Relaxed point defects in Zn3BeS4 (I-42m)

Each is one defect in a periodic cell, named by the atoms that it adds and removes. Nearby atoms may have rearranged, and its site needn't be the most stable one. Unless it was free, the lattice is the bulk crystal's, which may come from another functional.

S in place of one Be atom (Be5S25Zn18, charge -4), loosely relaxed in r2SCAN:
48
Lattice="2.6315 -7.8946 -5.2406 2.6315 7.8946 -5.2406 7.8946 -2.6315 5.2406" pbc="T T T"
Zn 5.343 -2.768 -7.893
Zn 7.872 -0.131 -7.941
Zn 5.245 2.641 -7.849
S 6.504 -1.33 -6.647
S 3.972 -4.122 -6.533
S 4.021 1.268 -6.538
Be 5.2 -5.288 -5.259
Be 10.444 -0.117 -5.304
Be 5.307 5.147 -5.257
Zn 13.072 -2.668 -5.224
Zn 7.779 -2.52 -5.199
S 3.998 -6.527 -4.03
S 6.324 -3.981 -4.024
S 3.39 -1.464 -4.046
S 9.232 -1.158 -3.981
S 4.069 3.89 -4.04
S 11.781 -4.083 -3.919
S 5.932 -0.032 -3.798
S 7.206 2.656 -3.51
Zn 5.12 1.98 -3.049
Zn 5.272 -2.143 -2.904
Zn 7.787 -5.211 -2.755
Zn 10.564 -2.532 -2.676
Zn 10.538 2.574 -2.654
Zn 7.721 4.796 -2.714
Zn 2.496 -0.081 -2.557
Zn 7.817 0.222 -2.644
S 9.1 -3.848 -1.439
S 3.911 -3.736 -1.415
S 9.028 -9.258 -1.307
S 6.648 -6.702 -1.35
S 3.813 1.322 -1.196
S 9.115 1.464 -1.163
S 1.33 -1.491 -1.127
S 6.816 -1.45 -1.115
S 6.579 3.91 -0.865
Zn 5.485 -5.008 -0.256
Zn 10.246 -5.439 -0.176
Zn 10.557 0.016 -0.128
Be 8.13 -2.572 -0.015
Zn 5.314 -0.107 -0.025
Be 7.856 2.682 0.097
S 9.01 -6.83 1.159
S 7.048 -3.767 1.158
S 3.912 -1.516 1.21
S 9.218 -1.301 1.252
S 6.623 1.364 1.268
Zn 7.805 -0.103 2.611

S in place of one Be atom (Be5S25Zn18, charge +3, atomic moments summing to 0.7 μB), loosely relaxed in r2SCAN:
48
Lattice="2.6315 -7.8946 -5.2406 2.6315 7.8946 -5.2406 7.8946 -2.6315 5.2406" pbc="T T T"
Zn 5.136 -2.689 -7.926
S 6.558 -1.156 -6.574
S 4.024 -4.026 -6.473
S 4.141 1.225 -6.516
Be 5.274 -5.24 -5.267
S 5.339 0.033 -5.329
Zn 7.984 -2.749 -5.145
S 4.046 -6.476 -4.062
S 11.754 -4.035 -4.059
S 6.484 -4.032 -3.999
S 9.315 -1.25 -4.003
S 6.548 1.258 -4.028
S 4.03 4.057 -3.988
S 3.751 -1.471 -3.727
Zn 5.408 -7.747 -2.761
Zn 2.769 -5.161 -2.728
Zn 10.453 -2.77 -2.698
Zn 7.933 -5.26 -2.642
Zn 7.946 -0.13 -2.555
Zn 10.524 2.635 -2.613
Zn 5.161 2.681 -2.55
Zn 5.298 -2.707 -2.534
Zn 2.523 0.069 -2.51
S 9.09 1.4 -1.279
S 6.678 3.85 -1.292
S 9.12 -9.115 -1.247
S 6.712 -6.666 -1.242
S 3.846 -3.887 -1.177
S 9.126 -3.858 -1.217
S 1.372 -1.432 -1.206
S 6.653 -1.423 -1.213
S 3.859 1.397 -1.216
Zn 5.411 -5.175 -0.086
Be 7.915 -7.927 -0.018
Zn 10.423 -5.363 -0.023
Be 2.627 -2.608 0.007
Be 7.9 -2.629 0.007
Zn 5.274 0 0.025
Be 7.864 2.61 -0.029
Zn 10.388 0.131 0.144
S 3.864 -1.418 1.236
S 9.12 -1.399 1.243
S 6.674 1.408 1.223
S 9.074 -6.722 1.277
S 6.698 -3.848 1.254
Zn 5.294 -2.611 2.602
Zn 7.868 0.009 2.619
Zn 7.88 -2.607 5.211

S in place of one Be atom (Be5S25Zn18, charge -1, atomic moments summing to 0.7 μB), loosely relaxed in r2SCAN:
48
Lattice="2.6315 -7.8946 -5.2406 2.6315 7.8946 -5.2406 7.8946 -2.6315 5.2406" pbc="T T T"
Zn 5.281 -2.621 -7.915
S 6.568 -1.271 -6.636
S 3.977 1.31 -6.615
S 4.03 -4.042 -6.543
Be 5.248 -5.267 -5.289
Zn 7.866 -2.594 -5.327
Be 10.472 -0.009 -5.281
Zn 2.719 2.628 -5.307
Zn 13.107 -2.61 -5.2
Be 5.287 5.239 -5.226
S 5.261 -0.452 -4.292
S 6.487 -4.032 -4.079
S 9.24 -1.213 -4.073
S 4.024 -6.45 -4.044
S 11.723 -4.021 -3.991
S 4.063 4.019 -4.007
S 6.773 1.449 -3.851
S 3.576 -1.659 -3.73
Zn 5.265 -7.88 -2.695
Zn 7.882 -5.243 -2.688
Zn 10.515 -2.531 -2.672
Zn 2.592 -5.223 -2.643
Zn 5.332 -2.698 -2.585
Zn 7.987 0.03 -2.577
Zn 10.526 2.627 -2.608
Zn 5.319 2.675 -2.617
Zn 2.507 0.012 -2.548
S 9.116 -9.104 -1.263
S 6.676 -6.653 -1.309
S 9.096 -3.818 -1.321
S 3.87 1.406 -1.29
S 3.876 -3.898 -1.196
S 1.349 -1.415 -1.151
S 6.714 -1.4 -1.24
S 9.164 1.438 -1.172
S 6.704 3.889 -1.217
Zn 10.36 -5.374 -0.187
Zn 5.29 0.005 -0.05
Zn 5.376 -5.201 -0.026
Be 7.936 -2.605 -0.007
Be 7.91 2.654 -0.004
S 9.042 -6.681 1.179
S 6.746 -3.805 1.24
S 3.907 -1.394 1.189
S 9.167 -1.381 1.204
S 6.667 1.411 1.206
Zn 5.274 -2.634 2.598
Zn 7.894 -0.015 2.567

S in place of one Be atom (Be5S25Zn18, charge -3, atomic moments summing to 0.7 μB), loosely relaxed in r2SCAN:
48
Lattice="2.6315 -7.8946 -5.2406 2.6315 7.8946 -5.2406 7.8946 -2.6315 5.2406" pbc="T T T"
Zn 5.283 -2.693 -7.861
Zn 7.837 -0.164 -7.914
Zn 5.161 2.567 -7.901
S 6.453 -1.294 -6.559
S 3.949 1.24 -6.576
S 3.984 -4.127 -6.508
Be 10.448 -0.092 -5.322
Zn 2.7 2.647 -5.328
Be 5.174 -5.333 -5.212
Zn 7.736 -2.575 -5.213
Be 5.259 5.172 -5.246
S 3.96 -6.575 -4.017
S 6.377 -4.07 -3.979
S 11.729 -4.086 -3.986
S 3.794 -1.407 -4.009
S 9.173 -1.159 -4.04
S 4.042 3.972 -3.997
S 5.795 0.529 -3.877
S 7.36 2.594 -3.543
Zn 7.89 -5.275 -2.72
Zn 5.177 -2.564 -2.653
Zn 10.511 -2.53 -2.73
Zn 7.725 0.165 -2.718
Zn 10.47 2.581 -2.686
Zn 7.784 4.848 -2.733
Zn 2.599 -0.099 -2.613
Zn 5.205 2.442 -2.646
S 6.666 -6.732 -1.381
S 9.159 -3.865 -1.393
S 9.019 -9.277 -1.315
S 3.806 -3.881 -1.341
S 6.719 -1.45 -1.252
S 1.351 -1.496 -1.217
S 9.111 1.399 -1.189
S 3.761 1.329 -1.145
S 6.501 3.838 -0.965
Zn 5.551 -5.035 -0.307
Zn 10.414 -5.352 -0.059
Be 8.117 -2.535 -0.103
Zn 5.269 -0.096 -0.038
Be 7.849 2.609 0.035
Zn 10.453 5.185 -0.029
S 9.025 -6.764 1.139
S 7.036 -3.709 1.093
S 3.891 -1.526 1.202
S 9.239 -1.346 1.222
S 6.66 1.304 1.239
Zn 7.853 -0.138 2.622

Zn in place of one S atom (Be6S23Zn19, charge +2), relaxed in r2SCAN:
48
Lattice="2.6315 -7.8946 -5.2406 2.6315 7.8946 -5.2406 7.8946 -2.6315 5.2406" pbc="T T T"
Zn 5.255 -2.613 -7.92
Zn 8.026 -0.179 -7.652
Zn 5.031 2.819 -7.633
S 4.015 -4.025 -6.501
S 6.434 -1.239 -6.468
S 3.994 1.207 -6.467
Be 5.591 -4.913 -5.586
Zn 2.636 -2.57 -5.252
Zn 7.923 -2.593 -5.234
Be 5.244 0.02 -5.221
Be 10.511 0.003 -5.222
Zn 7.875 2.642 -5.232
Be 5.227 5.284 -5.224
Zn 4.014 -6.454 -4.059
S 11.675 -4.061 -3.989
S 6.485 -4.016 -4
S 4.012 -1.196 -4.007
S 9.288 -1.194 -3.999
S 6.489 1.231 -4.024
S 4.017 4.043 -4.022
Zn 2.599 0.045 -2.666
Zn 5.287 2.649 -2.674
Zn 7.924 -5.266 -2.645
Zn 5.237 -2.575 -2.643
Zn 10.473 -2.613 -2.624
Zn 7.866 0.013 -2.614
S 9.106 -9.084 -1.253
S 1.404 -1.378 -1.255
S 6.647 -1.403 -1.251
S 3.856 1.419 -1.263
S 9.108 1.424 -1.258
S 6.643 3.876 -1.253
S 6.675 -6.633 -1.236
S 9.095 -3.851 -1.248
S 3.861 -3.812 -1.232
Zn 10.238 5.01 -0.247
Be 7.863 -2.631 -0.023
Zn 5.289 0.018 -0.017
Zn 10.478 0.019 0.001
Be 7.85 2.611 -0.033
S 9.147 -6.654 1.21
S 6.642 -3.845 1.228
S 3.828 -1.352 1.212
S 9.095 -1.401 1.205
S 6.654 1.403 1.22
Zn 7.863 -5.254 2.589
Zn 5.231 -2.626 2.59
Zn 7.892 -0.008 2.567

Zn in place of one S atom (Be6S23Zn19, charge +4), loosely relaxed in r2SCAN:
48
Lattice="2.6315 -7.8946 -5.2406 2.6315 7.8946 -5.2406 7.8946 -2.6315 5.2406" pbc="T T T"
Zn 5.437 -2.492 -8.034
Zn 8.169 -0.333 -7.501
Zn 4.982 2.903 -7.391
S 4.089 -4.022 -6.488
S 4.024 1.153 -6.452
S 6.462 -1.27 -6.417
Be 5.701 -4.937 -5.549
Zn 7.93 -2.659 -5.187
Zn 2.673 -2.356 -5.224
Be 5.289 0.02 -5.181
Be 10.415 -0.02 -5.169
Zn 2.624 2.605 -5.214
Zn 7.895 2.584 -5.191
Be 5.281 5.243 -5.189
S 9.281 -1.232 -3.972
S 6.518 1.212 -3.986
S 4.069 3.992 -4.009
S 6.509 -4.052 -3.949
S 11.67 -4.11 -3.95
S 4.085 -1.184 -3.938
Zn 7.761 5.063 -2.81
Zn 7.928 -5.307 -2.621
Zn 5.302 -2.594 -2.607
Zn 10.487 -2.618 -2.616
Zn 2.647 0.04 -2.616
Zn 7.884 -0.004 -2.59
Zn 5.308 2.593 -2.624
Zn 10.442 2.709 -2.506
S 9.096 -3.86 -1.262
S 9.132 -9.153 -1.226
S 6.706 -6.657 -1.196
S 3.941 -3.81 -1.176
S 1.462 -1.406 -1.22
S 6.688 -1.415 -1.219
S 3.886 1.387 -1.221
S 9.139 1.377 -1.215
S 6.675 3.847 -1.224
Zn 10.194 4.818 -0.297
Zn 10.527 -7.837 -0.071
Be 7.895 -2.642 -0.025
Zn 5.312 -0.016 -0.015
Be 7.87 2.564 -0.017
S 6.71 -3.899 1.222
S 9.155 -1.466 1.21
S 3.855 -1.362 1.233
S 6.647 1.392 1.222
S 9.179 -6.666 1.28
Zn 7.923 -0.033 2.393

Zn in place of one S atom (Be6S23Zn19, charge -2), relaxed in r2SCAN:
48
Lattice="2.6315 -7.8946 -5.2406 2.6315 7.8946 -5.2406 7.8946 -2.6315 5.2406" pbc="T T T"
Zn 5.246 -2.519 -7.943
Zn 5.611 2.098 -7.711
Zn 7.553 0.492 -7.611
S 4.085 -3.962 -6.576
S 6.459 -1.246 -6.431
S 3.943 1.158 -6.376
Be 5.486 -5.139 -5.442
Zn 2.648 -2.703 -5.209
Zn 7.944 -2.577 -5.239
Be 5.209 -0.068 -5.203
Zn 12.962 -2.517 -5.1
Zn 4.171 -6.449 -4.451
S 6.531 1.202 -4.07
S 4.004 4.094 -4.064
S 11.584 -4.091 -4.048
S 6.573 -3.966 -4.036
S 3.997 -1.253 -3.951
S 9.344 -1.203 -3.982
Zn 5.321 2.681 -2.783
Zn 7.864 -5.264 -2.63
Zn 5.233 -2.695 -2.619
Zn 10.49 -2.672 -2.588
Zn 2.573 0.018 -2.584
Zn 7.869 -0.025 -2.63
S 8.992 -9.078 -1.353
S 3.97 1.469 -1.42
S 1.314 -1.401 -1.291
S 9.091 1.411 -1.283
S 6.642 3.898 -1.321
S 9.094 -3.887 -1.185
S 3.825 -3.826 -1.195
S 6.626 -1.412 -1.232
S 6.75 -6.612 -1.125
Be 2.572 -2.533 -0.061
Be 7.804 2.613 -0.064
Be 7.982 -7.874 0.031
Zn 5.283 -5.195 -0.015
Be 7.853 -2.634 0.016
Zn 5.143 0.013 -0.011
Zn 10.481 0.027 0.001
S 9.082 -1.381 1.235
S 3.626 -1.205 1.242
S 6.6 1.386 1.194
S 9.301 -6.822 1.31
S 6.641 -3.823 1.279
Zn 7.976 -5.341 2.543
Zn 5.108 -2.493 2.496
Zn 7.869 0.026 2.641

Zn in place of one S atom (Be6S23Zn19, charge -4), loosely relaxed in r2SCAN:
48
Lattice="2.6315 -7.8946 -5.2406 2.6315 7.8946 -5.2406 7.8946 -2.6315 5.2406" pbc="T T T"
Zn 5.49 -0.009 -10.074
Zn 5.315 -2.377 -8.021
Zn 5.461 2.246 -7.732
S 4.207 -3.903 -6.718
S 6.502 -1.187 -6.437
S 3.925 1.163 -6.316
Be 5.496 -5.138 -5.473
Zn 7.926 -2.543 -5.238
Be 5.234 -0.092 -5.206
Zn 2.753 -2.994 -5.094
Zn 3.834 -5.882 -4.484
S 6.626 -4.007 -4.056
S 11.564 -4.031 -4.069
S 4.034 4.093 -4.069
S 4.021 -1.31 -3.967
S 9.321 -1.194 -3.955
S 6.513 1.212 -4.033
Zn 4.761 -7.398 -2.972
Zn 5.244 -2.783 -2.654
Zn 5.299 2.683 -2.73
Zn 10.436 2.669 -2.651
Zn 7.856 -5.312 -2.57
Zn 10.486 -2.661 -2.564
Zn 2.589 -0.045 -2.59
Zn 7.869 -0.014 -2.614
S 3.971 1.408 -1.391
S 9.029 -9.062 -1.269
S 1.378 -1.478 -1.297
S 6.66 -1.458 -1.257
S 6.644 3.9 -1.304
S 6.641 -6.697 -1.228
S 3.868 -3.855 -1.165
S 9.145 -3.94 -1.162
S 9.05 1.417 -1.209
Be 2.668 -2.595 -0.071
Be 7.897 -7.82 -0.011
Zn 5.318 -5.267 -0.05
Be 7.89 -2.683 -0.001
Zn 5.196 -0.042 -0.001
Be 7.773 2.623 -0.004
Zn 10.463 0.022 0.063
S 6.598 -3.783 1.25
S 3.76 -1.348 1.185
S 6.609 1.359 1.228
S 8.973 -6.663 1.337
S 9.071 -1.421 1.269
Zn 5.178 -2.45 2.564
Zn 7.888 0.003 2.727

Zn in place of one S atom (Be6S23Zn19, charge +1, atomic moments summing to 0.5 μB), loosely relaxed in r2SCAN:
48
Lattice="2.6315 -7.8946 -5.2406 2.6315 7.8946 -5.2406 7.8946 -2.6315 5.2406" pbc="T T T"
Zn 5.247 -2.601 -7.921
Zn 7.978 0.024 -7.7
Zn 5.186 2.758 -7.673
S 4.023 -4.033 -6.486
S 6.46 -1.209 -6.497
S 4.015 1.216 -6.487
Be 5.552 -4.949 -5.488
Zn 7.931 -2.575 -5.262
Zn 2.642 -2.585 -5.236
Be 5.249 0.012 -5.242
Zn 7.883 2.648 -5.224
Be 5.202 5.302 -5.245
Zn 3.94 -6.588 -4.105
S 11.676 -4.071 -4.029
S 6.525 -3.976 -3.998
S 4.019 -1.189 -4.001
S 9.298 -1.194 -4.004
S 6.478 1.232 -4.024
S 4.006 4.04 -4.027
Zn 5.252 2.64 -2.669
Zn 10.499 2.592 -2.669
Zn 7.812 5.265 -2.681
Zn 7.926 -5.252 -2.633
Zn 5.243 -2.581 -2.635
Zn 10.499 -2.631 -2.643
Zn 2.57 0.011 -2.635
Zn 7.862 0.004 -2.624
S 9.029 -9.105 -1.321
S 1.369 -1.442 -1.3
S 9.096 1.405 -1.264
S 6.626 3.858 -1.267
S 6.72 -6.604 -1.183
S 3.881 -3.789 -1.197
S 9.115 -3.84 -1.235
S 6.644 -1.394 -1.237
S 3.829 1.414 -1.241
Zn 10.352 5.168 -0.152
Be 7.911 -7.904 0.002
Be 7.868 -2.627 -0.011
Zn 5.253 0.005 0.01
Zn 10.487 0.012 -0.012
Be 7.848 2.611 -0.034
S 9.193 -6.701 1.22
S 6.647 -3.846 1.238
S 9.101 -1.393 1.215
S 3.767 -1.326 1.223
S 6.645 1.399 1.222
Zn 7.869 -0.02 2.597

Zn in place of one S atom (Be6S23Zn19, charge +3, atomic moments summing to 0.5 μB), relaxed in r2SCAN:
48
Lattice="2.6315 -7.8946 -5.2406 2.6315 7.8946 -5.2406 7.8946 -2.6315 5.2406" pbc="T T T"
Zn 5.342 -2.578 -7.952
Zn 8.126 -0.292 -7.567
Zn 5.061 2.798 -7.541
S 4.008 -4.06 -6.46
S 4.013 1.173 -6.452
S 6.451 -1.261 -6.442
Be 5.618 -4.972 -5.526
Zn 7.926 -2.639 -5.205
Zn 2.648 -2.462 -5.237
Be 5.271 0.013 -5.195
Be 10.462 0.003 -5.216
Zn 7.887 2.615 -5.204
Be 5.262 5.251 -5.199
Zn 2.943 -5.595 -4.937
S 11.685 -4.094 -3.957
S 6.494 -4.032 -3.975
S 4.05 -1.197 -3.969
S 9.295 -1.212 -3.994
S 6.51 1.217 -4.002
S 4.044 4.012 -4.004
Zn 7.848 5.163 -2.712
Zn 7.925 -5.274 -2.639
Zn 5.27 -2.592 -2.615
Zn 10.488 -2.616 -2.621
Zn 2.625 0.039 -2.638
Zn 7.885 0.001 -2.6
Zn 5.309 2.624 -2.643
Zn 10.492 2.68 -2.561
S 9.1 -3.849 -1.258
S 9.133 -9.106 -1.234
S 6.685 -6.642 -1.226
S 3.898 -3.826 -1.203
S 1.447 -1.397 -1.226
S 6.671 -1.41 -1.234
S 3.878 1.404 -1.249
S 9.138 1.4 -1.238
S 6.674 3.86 -1.233
Zn 10.309 4.956 -0.168
Be 7.885 -2.634 -0.022
Zn 5.301 0.004 -0.02
Zn 10.509 -0.005 0.013
Be 7.876 2.588 -0.027
S 9.181 -6.667 1.217
S 6.695 -3.883 1.228
S 3.864 -1.371 1.226
S 9.127 -1.429 1.212
S 6.653 1.404 1.218
Zn 7.892 -0.02 2.479

Zn in place of one S atom (Be6S23Zn19, charge -1, atomic moments summing to 0.6 μB), relaxed in r2SCAN:
48
Lattice="2.6315 -7.8946 -5.2406 2.6315 7.8946 -5.2406 7.8946 -2.6315 5.2406" pbc="T T T"
Zn 5.247 -2.519 -7.953
Zn 7.516 0.46 -7.552
Zn 5.67 2.273 -7.565
S 4.036 -3.951 -6.6
S 6.442 -1.255 -6.413
S 3.977 1.181 -6.396
Be 5.392 -5.1 -5.502
Zn 7.919 -2.615 -5.229
Be 5.201 -0.059 -5.192
Zn 4.049 -6.462 -4.382
S 11.68 -4.017 -4.089
S 6.501 -4.022 -4.033
S 3.986 -1.259 -3.966
S 9.309 -1.221 -3.984
S 6.507 1.214 -4.038
S 4.006 4.085 -4.046
Zn 5.291 2.676 -2.727
Zn 7.868 -5.272 -2.627
Zn 5.241 -2.66 -2.62
Zn 10.522 -2.648 -2.614
Zn 2.578 0.015 -2.619
Zn 7.868 -0.014 -2.618
S 9.006 -9.089 -1.364
S 3.906 1.454 -1.369
S 1.361 -1.464 -1.344
S 9.107 1.412 -1.28
S 6.645 3.894 -1.304
S 9.107 -3.873 -1.219
S 6.629 -1.405 -1.226
S 6.739 -6.63 -1.13
S 3.878 -3.776 -1.13
Be 7.851 2.642 -0.059
Be 7.967 -7.91 0.036
Zn 10.506 -5.328 0.03
Zn 5.307 -5.21 0.034
Be 7.864 -2.637 0.004
Be 2.583 -2.527 -0.002
Zn 5.167 0.012 -0.001
Zn 10.489 0.022 0
S 9.085 -1.384 1.227
S 6.619 1.418 1.182
S 9.315 -6.864 1.306
S 6.664 -3.825 1.293
S 3.628 -1.173 1.273
Zn 7.968 -5.387 2.515
Zn 5.1 -2.508 2.498
Zn 7.851 0.026 2.599
Zn 7.806 -2.63 5.073

Zn in place of one S atom (Be6S23Zn19, charge -3, atomic moments summing to 0.5 μB), relaxed in r2SCAN:
48
Lattice="2.6315 -7.8946 -5.2406 2.6315 7.8946 -5.2406 7.8946 -2.6315 5.2406" pbc="T T T"
Zn 5.142 0.156 -10.235
Zn 5.244 -2.489 -7.956
Zn 5.563 2.129 -7.837
Zn 7.534 0.404 -7.723
S 4.076 -3.926 -6.598
S 6.454 -1.257 -6.406
S 3.946 1.171 -6.369
Be 5.446 -5.096 -5.458
Zn 2.635 -2.701 -5.204
Zn 7.959 -2.57 -5.224
Be 5.21 -0.063 -5.202
Zn 4.231 -6.397 -4.399
S 11.575 -4.075 -4.053
S 6.531 1.207 -4.062
S 4.002 4.096 -4.056
S 6.582 -3.968 -4.048
S 9.349 -1.187 -3.969
S 3.994 -1.248 -3.946
Zn 5.315 2.682 -2.773
Zn 7.831 -5.295 -2.629
Zn 5.223 -2.724 -2.629
Zn 10.5 -2.66 -2.582
Zn 2.563 0.01 -2.554
Zn 7.869 -0.015 -2.621
S 3.96 1.48 -1.411
S 9.01 -9.071 -1.323
S 1.337 -1.427 -1.275
S 9.083 1.419 -1.265
S 6.646 3.888 -1.308
S 9.082 -3.881 -1.206
S 3.823 -3.846 -1.207
S 6.628 -1.418 -1.246
S 6.716 -6.644 -1.142
Be 2.621 -2.566 -0.062
Be 7.962 -7.841 0.021
Zn 5.28 -5.21 -0.043
Be 7.857 -2.633 0.01
Zn 5.128 -0.001 -0.01
Zn 10.482 0.027 0.009
Be 7.793 2.613 -0.044
S 9.076 -1.382 1.247
S 3.737 -1.339 1.223
S 6.59 1.375 1.196
S 9.203 -6.737 1.286
S 6.652 -3.833 1.261
Zn 5.176 -2.528 2.523
Zn 7.955 -5.307 2.553
Zn 7.862 0.03 2.663

Be in place of one S atom (Be7S23Zn18, charge +2), relaxed in r2SCAN:
48
Lattice="2.6315 -7.8946 -5.2406 2.6315 7.8946 -5.2406 7.8946 -2.6315 5.2406" pbc="T T T"
Zn 5.45 0.218 -10.036
Zn 5.418 2.232 -8.056
Zn 5.314 -2.572 -7.959
Zn 8.022 -0.272 -7.666
S 4.072 1.186 -6.481
S 3.947 -4.14 -6.36
S 6.446 -1.301 -6.418
Be 5.568 -5.034 -5.454
Zn 2.682 2.621 -5.277
Zn 7.839 2.647 -5.25
Be 5.24 5.206 -5.278
Zn 7.945 -2.651 -5.182
Zn 2.595 -2.467 -5.168
Be 5.245 0 -5.194
Be 10.451 0.028 -5.24
S 6.501 -4.044 -3.961
S 11.77 -4.006 -3.986
S 9.31 -1.221 -3.985
S 6.513 1.206 -3.998
S 4.044 4.003 -3.985
S 4.037 -1.211 -3.937
Zn 7.888 5.174 -2.68
Zn 7.914 -5.308 -2.622
Zn 5.215 -2.665 -2.569
Zn 10.528 -2.635 -2.593
Zn 2.601 0.012 -2.586
Zn 7.893 -0.011 -2.601
Zn 5.326 2.623 -2.631
Zn 10.488 2.794 -2.439
S 6.619 -6.664 -1.26
S 3.778 -3.976 -1.341
S 9.095 -3.86 -1.256
S 9.164 -9.071 -1.19
S 6.655 -1.427 -1.235
S 3.889 1.411 -1.234
S 9.149 1.393 -1.232
S 6.699 3.867 -1.223
S 1.397 -1.282 -1.084
Be 7.891 -2.634 -0.017
Zn 5.309 0.008 -0.001
Be 7.948 2.639 -0.015
Be 10.461 -7.935 0.053
S 9.174 -6.709 1.224
S 6.698 -3.894 1.223
S 3.872 -1.417 1.21
S 9.157 -1.424 1.198
S 6.692 1.429 1.216
Zn 7.883 -0.045 2.469

Be in place of one S atom (Be7S23Zn18, charge +4), relaxed in r2SCAN:
48
Lattice="2.6315 -7.8946 -5.2406 2.6315 7.8946 -5.2406 7.8946 -2.6315 5.2406" pbc="T T T"
Zn 5.384 -2.532 -7.996
Zn 8.158 -0.344 -7.487
Zn 5.036 2.852 -7.44
S 4.045 1.142 -6.459
S 3.976 -4.105 -6.39
S 6.454 -1.302 -6.408
Be 5.634 -4.993 -5.485
Zn 7.92 -2.682 -5.165
Zn 2.697 -2.341 -5.201
Be 5.305 0.013 -5.174
Be 10.426 -0.034 -5.16
Zn 2.66 2.605 -5.228
Zn 7.902 2.585 -5.182
Be 5.277 5.238 -5.174
S 11.683 -4.102 -3.951
S 9.283 -1.24 -3.969
S 6.525 1.214 -3.976
S 4.061 3.995 -3.981
S 6.499 -4.074 -3.932
S 4.105 -1.178 -3.917
Zn 7.774 5.088 -2.793
Zn 7.936 -5.319 -2.613
Zn 5.302 -2.613 -2.588
Zn 10.494 -2.621 -2.614
Zn 2.655 0.045 -2.608
Zn 7.894 -0.003 -2.584
Zn 5.324 2.609 -2.608
Zn 10.464 2.713 -2.537
S 9.109 -3.866 -1.257
S 9.223 -9.08 -1.165
S 6.709 -6.67 -1.184
S 3.932 -3.822 -1.165
S 1.472 -1.415 -1.226
S 6.689 -1.411 -1.216
S 3.887 1.402 -1.217
S 9.171 1.378 -1.229
S 6.698 3.862 -1.209
Be 10.287 -7.616 -0.273
Zn 10.255 4.857 -0.248
Be 7.905 -2.638 -0.032
Zn 5.314 -0.005 -0.011
Be 7.897 2.567 -0.024
S 9.257 -6.719 1.219
S 6.715 -3.883 1.222
S 9.182 -1.467 1.191
S 3.856 -1.354 1.24
S 6.668 1.394 1.222
Zn 7.956 -0.043 2.375

Be in place of one S atom (Be7S23Zn18, charge -2), relaxed in r2SCAN:
48
Lattice="2.6315 -7.8946 -5.2406 2.6315 7.8946 -5.2406 7.8946 -2.6315 5.2406" pbc="T T T"
Zn 5.257 -2.55 -7.902
Zn 5.475 1.897 -7.923
S 4.101 -4.014 -6.54
S 6.504 -1.213 -6.457
S 3.961 1.13 -6.364
Be 5.418 -5.31 -5.382
Zn 2.659 -2.741 -5.196
Zn 7.926 -2.585 -5.238
Be 5.243 -0.082 -5.193
Be 4.224 -6.512 -4.282
S 6.557 -4.018 -4.054
S 11.693 -4.033 -4.052
S 4.019 -1.282 -3.953
S 9.344 -1.226 -3.965
S 6.535 1.2 -4.041
S 4.028 4.068 -4.034
Zn 5.325 2.661 -2.724
Zn 7.873 -5.275 -2.636
Zn 5.245 -2.738 -2.615
Zn 10.507 -2.705 -2.582
Zn 2.593 -0.029 -2.575
Zn 7.887 -0.027 -2.612
Zn 5.058 -7.395 -2.453
S 3.974 1.414 -1.392
S 8.992 -9.036 -1.343
S 3.802 -3.904 -1.255
S 9.111 1.408 -1.259
S 6.669 3.889 -1.285
S 9.113 -3.917 -1.182
S 1.332 -1.37 -1.213
S 6.649 -1.44 -1.231
S 6.752 -6.591 -1.099
Be 2.61 -2.585 -0.062
Zn 5.26 -5.182 -0.009
Be 7.881 -2.648 0.019
Zn 5.192 -0.013 -0.002
Zn 10.509 0.023 0.013
Be 7.866 2.639 -0.028
Be 7.957 -7.855 0.058
Zn 10.404 -10.162 0.166
S 9.111 -1.4 1.245
S 3.694 -1.272 1.239
S 6.645 1.393 1.201
S 9.265 -6.802 1.34
S 6.66 -3.834 1.289
Zn 5.149 -2.529 2.531
Zn 7.988 -5.302 2.603
Zn 7.898 0.026 2.639

Be in place of one S atom (Be7S23Zn18, charge -4), loosely relaxed in r2SCAN:
48
Lattice="2.6315 -7.8946 -5.2406 2.6315 7.8946 -5.2406 7.8946 -2.6315 5.2406" pbc="T T T"
Zn 5.465 2.238 -8.031
Zn 5.243 -2.492 -7.938
S 4.061 -3.939 -6.597
S 6.469 -1.244 -6.411
S 3.971 1.205 -6.387
Be 5.303 -5.174 -5.384
Zn 2.621 -2.703 -5.219
Zn 7.935 -2.568 -5.192
Be 5.228 -0.045 -5.223
Zn 2.852 -7.66 -4.808
Be 4.237 -6.265 -4.165
S 6.547 -3.987 -4.055
S 11.639 -4.026 -4.058
S 3.997 -1.242 -3.972
S 9.346 -1.174 -3.968
S 6.516 1.216 -4.036
S 4.015 4.084 -4.036
Zn 4.873 -7.657 -2.796
Zn 5.291 2.669 -2.712
Zn 7.785 -5.313 -2.627
Zn 5.204 -2.736 -2.636
Zn 10.532 -2.638 -2.596
Zn 2.569 -0.012 -2.557
Zn 7.873 -0.012 -2.615
S 3.909 1.467 -1.364
S 9.055 -9.093 -1.256
S 1.384 -1.449 -1.258
S 6.629 -1.413 -1.25
S 6.654 3.888 -1.279
S 6.67 -6.696 -1.193
S 3.827 -3.867 -1.204
S 9.084 -3.868 -1.238
S 9.082 1.428 -1.242
Zn 5.283 -5.251 -0.081
Be 2.673 -2.601 -0.053
Be 7.939 -7.818 -0.012
Be 7.864 -2.634 -0.001
Zn 5.128 0.008 0.007
Zn 10.497 0.021 0.014
Be 7.818 2.643 -0.003
S 6.659 -3.844 1.237
S 3.839 -1.435 1.217
S 6.603 1.383 1.212
S 9.102 -6.649 1.252
S 9.075 -1.386 1.25
Zn 7.932 -5.261 2.586
Zn 5.254 -2.549 2.581
Zn 7.839 0.007 2.691
